Relaxed structures: Fm-3m MgO(100) on Pm-3m KMnF3(100)

4 cells of MgO(100) on 1 of KMnF3(100), with [01-1] along [011]; the film is strained by −0.8% and −0.8% in the plane and +0.7% along its normal. The learned potential PET-MAD placed the film on the substrate, for up to three pairs of terminations. DFT then relaxed up to 6 Å on each side of the interface, with the rest of the substrate held and the rest of the film rigid, and the same atoms of each slab alone.

The interface (30 F, 10 K, 36 Mg, 10 Mn and 36 O atoms), relaxed in r2SCAN+rVV10:
122
Lattice="5.8731 0 0 0 5.8731 0 0 0 50.4" pbc="T T F"
F 5.864 0.002 6.7
F 2.938 2.936 6.701
K 2.943 0.005 6.913
K 0 2.938 6.914
Mn 2.935 2.936 8.647
Mn 5.872 5.872 8.646
F 1.47 1.468 8.704
F 4.404 1.468 8.706
F 1.469 4.408 8.701
F 4.406 4.405 8.704
F 0.002 0 10.638
F 2.935 2.936 10.64
K 2.934 0.001 10.69
K 5.871 2.937 10.692
Mn 0 0 12.614
F 1.468 1.468 12.614
F 4.405 1.468 12.614
Mn 2.937 2.937 12.614
F 1.468 4.405 12.614
F 4.405 4.405 12.614
F 0 0 14.69
K 2.937 0 14.69
K 0 2.937 14.69
F 2.937 2.937 14.69
Mn 0 0 16.766
F 1.468 1.468 16.766
F 4.405 1.468 16.766
Mn 2.937 2.937 16.766
F 1.468 4.405 16.766
F 4.405 4.405 16.766
F 0 0 18.843
K 2.937 0 18.843
K 0 2.937 18.843
F 2.937 2.937 18.843
F 1.467 1.47 20.883
F 4.403 1.464 20.884
Mn 2.938 2.935 20.88
F 1.474 4.407 20.881
F 4.41 4.4 20.882
Mn 0.002 5.872 20.88
F 2.938 2.937 22.916
F 0.005 5.869 22.916
K 0.003 2.935 22.952
K 2.939 5.87 22.952
F 1.472 1.466 24.946
F 4.409 1.466 24.945
Mn 2.941 2.934 24.945
F 1.472 4.402 24.947
F 4.409 4.402 24.946
Mn 0.004 5.87 24.945
O 2.941 2.934 27.037
O 0.005 5.87 27.037
Mg 1.473 1.465 27.095
Mg 4.409 1.465 27.095
Mg 1.473 4.402 27.095
Mg 4.41 4.402 27.095
O 0.005 2.934 27.154
O 2.941 5.87 27.154
O 1.473 1.465 29.204
O 4.41 1.465 29.204
Mg 0.005 2.934 29.197
Mg 2.941 2.934 29.22
O 1.473 4.402 29.204
O 4.41 4.402 29.204
Mg 0.005 5.87 29.22
Mg 2.941 5.87 29.197
Mg 1.473 1.465 31.312
Mg 4.41 1.465 31.312
O 0.005 2.934 31.313
O 2.941 2.934 31.311
Mg 1.473 4.402 31.312
Mg 4.41 4.402 31.312
O 0.005 5.87 31.311
O 2.941 5.87 31.313
O 1.473 1.465 33.422
O 4.41 1.465 33.422
Mg 0.005 2.934 33.422
Mg 2.941 2.934 33.422
O 1.473 4.402 33.422
O 4.41 4.402 33.422
Mg 0.005 5.87 33.422
Mg 2.941 5.87 33.422
Mg 1.473 1.465 35.528
Mg 4.41 1.465 35.528
O 0.005 2.934 35.528
O 2.941 2.934 35.528
Mg 1.473 4.402 35.528
Mg 4.41 4.402 35.528
O 0.005 5.87 35.528
O 2.941 5.87 35.528
O 1.473 1.465 37.635
O 4.41 1.465 37.635
Mg 0.005 2.934 37.635
Mg 2.941 2.934 37.635
O 1.473 4.402 37.635
O 4.41 4.402 37.635
Mg 0.005 5.87 37.635
Mg 2.941 5.87 37.635
Mg 1.471 1.465 39.744
Mg 4.408 1.465 39.744
O 0.003 2.933 39.726
O 2.94 2.933 39.726
Mg 1.471 4.402 39.744
Mg 4.408 4.402 39.744
O 0.003 5.87 39.726
O 2.94 5.87 39.726
O 1.47 1.465 41.827
O 4.407 1.465 41.827
Mg 0.002 2.933 41.846
Mg 2.939 2.933 41.846
O 1.47 4.401 41.827
O 4.407 4.401 41.827
Mg 0.002 5.87 41.846
Mg 2.939 5.87 41.846
Mg 1.47 1.465 43.943
Mg 4.407 1.465 43.943
Mg 1.47 4.402 43.943
Mg 4.407 4.402 43.943
O 0.002 2.933 43.957
O 2.939 2.933 43.957
O 0.002 5.87 43.957
O 2.939 5.87 43.957

The strained slab of Fm-3m MgO(100) alone (36 Mg and 36 O atoms), relaxed in r2SCAN+rVV10:
72
Lattice="5.8731 0 0 0 5.8731 0 0 0 30.24" pbc="T T F"
Mg 1.472 1.466 6.698
Mg 4.409 1.466 6.698
O 0.004 2.934 6.659
O 2.94 2.934 6.659
Mg 1.472 4.402 6.698
Mg 4.409 4.402 6.698
O 0.004 5.87 6.659
O 2.94 5.87 6.659
O 1.472 1.466 8.795
O 4.409 1.466 8.795
Mg 0.004 2.934 8.789
Mg 2.94 2.934 8.789
O 1.472 4.402 8.795
O 4.409 4.402 8.795
Mg 0.004 5.871 8.789
Mg 2.94 5.87 8.789
Mg 1.472 1.466 10.904
Mg 4.409 1.466 10.904
O 0.004 2.934 10.903
O 2.941 2.934 10.903
Mg 1.472 4.402 10.904
Mg 4.409 4.402 10.903
O 0.004 5.871 10.903
O 2.941 5.87 10.903
O 1.472 1.466 13.014
O 4.409 1.466 13.014
Mg 0.004 2.934 13.014
Mg 2.941 2.934 13.014
O 1.472 4.402 13.014
O 4.409 4.402 13.014
Mg 0.004 5.87 13.014
Mg 2.941 5.87 13.014
Mg 1.472 1.466 15.12
Mg 4.409 1.466 15.12
O 0.004 2.934 15.12
O 2.941 2.934 15.12
Mg 1.472 4.402 15.12
Mg 4.409 4.402 15.12
O 0.004 5.87 15.12
O 2.941 5.87 15.12
O 1.472 1.466 17.226
O 4.409 1.466 17.226
Mg 0.004 2.934 17.226
Mg 2.941 2.934 17.226
O 1.472 4.402 17.226
O 4.409 4.402 17.226
Mg 0.004 5.87 17.226
Mg 2.941 5.87 17.226
Mg 1.471 1.465 19.335
Mg 4.407 1.465 19.335
O 0.003 2.934 19.317
O 2.939 2.934 19.317
Mg 1.471 4.402 19.335
Mg 4.407 4.402 19.335
O 0.003 5.87 19.317
O 2.939 5.87 19.317
O 1.47 1.465 21.419
O 4.406 1.465 21.419
Mg 0.002 2.934 21.438
Mg 2.938 2.934 21.438
O 1.47 4.402 21.419
O 4.406 4.402 21.419
Mg 0.002 5.87 21.438
Mg 2.938 5.87 21.438
Mg 1.47 1.465 23.535
Mg 4.406 1.465 23.535
O 0.002 2.934 23.549
O 2.938 2.934 23.549
Mg 1.47 4.402 23.535
Mg 4.406 4.402 23.535
O 0.002 5.87 23.549
O 2.938 5.87 23.549

The interface (30 F, 10 K, 36 Mg, 10 Mn and 36 O atoms), relaxed in r2SCAN+rVV10:
122
Lattice="5.8731 0 0 0 5.8731 0 0 0 50.4" pbc="T T F"
F 1.468 1.473 6.512
F 4.406 1.469 6.51
F 1.464 4.411 6.511
F 4.401 4.406 6.511
Mn 5.871 0.001 6.563
Mn 2.934 2.937 6.563
K 2.941 0.003 8.451
F 5.87 0 8.522
K 0 2.944 8.453
F 2.935 2.936 8.522
Mn 5.872 -0.001 10.496
F 1.467 1.47 10.492
F 4.403 1.468 10.493
Mn 2.934 2.935 10.496
F 1.468 4.409 10.492
F 4.407 4.403 10.493
F 0 0 12.464
K 2.937 0 12.464
K 0 2.937 12.464
F 2.937 2.937 12.464
Mn 0 0 14.54
F 1.468 1.468 14.54
F 4.405 1.468 14.54
Mn 2.937 2.937 14.54
F 1.468 4.405 14.54
F 4.405 4.405 14.54
F 0 0 16.617
K 2.937 0 16.617
K 0 2.937 16.617
F 2.937 2.937 16.617
Mn 0 0 18.693
F 1.468 1.468 18.693
F 4.405 1.468 18.693
Mn 2.937 2.937 18.693
F 1.468 4.405 18.693
F 4.405 4.405 18.693
K 0.002 2.938 20.741
K 2.938 5.872 20.74
F 2.937 2.939 20.776
F 0.001 5.87 20.776
F 1.472 1.466 22.803
F 4.411 1.471 22.803
F 1.474 4.407 22.807
F 4.409 4.403 22.807
Mn 0.003 0 22.881
Mn 2.94 2.937 22.881
K 2.951 0.007 24.643
K 0.013 2.938 24.643
F 2.923 2.925 24.949
F 5.859 5.868 24.949
Mg 2.916 2.924 27.107
Mg 5.853 5.861 27.107
O 1.447 1.456 27.262
O 4.383 1.455 27.262
O 1.447 4.391 27.261
O 4.384 4.393 27.261
Mg 5.851 2.923 27.475
Mg 2.914 5.86 27.475
Mg 1.447 1.456 29.423
Mg 4.383 1.455 29.423
O 2.916 2.924 29.419
Mg 1.447 4.392 29.423
Mg 4.384 4.392 29.423
O 5.852 5.86 29.419
O 5.852 2.924 29.454
O 2.915 5.86 29.454
O 1.447 1.456 31.538
O 4.384 1.456 31.538
Mg 2.915 2.924 31.531
O 1.447 4.392 31.538
O 4.384 4.392 31.538
Mg 5.852 5.86 31.531
Mg 5.852 2.924 31.551
Mg 2.915 5.86 31.551
Mg 1.447 1.456 33.648
Mg 4.384 1.456 33.648
O 2.915 2.924 33.648
O 5.852 2.924 33.648
Mg 1.447 4.392 33.648
Mg 4.384 4.392 33.648
O 2.915 5.86 33.648
O 5.852 5.86 33.648
O 1.447 1.456 35.755
O 4.384 1.456 35.755
Mg 2.915 2.924 35.755
Mg 5.852 2.924 35.755
O 1.447 4.392 35.755
O 4.384 4.392 35.755
Mg 2.915 5.86 35.755
Mg 5.852 5.86 35.755
Mg 1.447 1.456 37.861
Mg 4.384 1.456 37.861
O 2.915 2.924 37.861
O 5.852 2.924 37.861
Mg 1.447 4.392 37.861
Mg 4.384 4.392 37.861
O 2.915 5.86 37.861
O 5.852 5.86 37.861
O 1.446 1.455 39.952
O 4.382 1.455 39.952
Mg 2.913 2.923 39.97
Mg 5.85 2.923 39.97
O 1.446 4.392 39.952
O 4.382 4.392 39.952
Mg 2.913 5.86 39.97
Mg 5.85 5.86 39.97
Mg 1.445 1.455 42.072
Mg 4.381 1.455 42.072
O 2.913 2.923 42.053
O 5.849 2.923 42.053
Mg 1.445 4.392 42.072
Mg 4.381 4.392 42.072
O 2.913 5.86 42.053
O 5.849 5.86 42.053
O 1.445 1.455 44.184
O 4.381 1.455 44.184
Mg 2.913 2.924 44.169
Mg 5.849 2.924 44.169
O 1.445 4.392 44.184
O 4.381 4.392 44.184
Mg 2.913 5.86 44.169
Mg 5.849 5.86 44.169
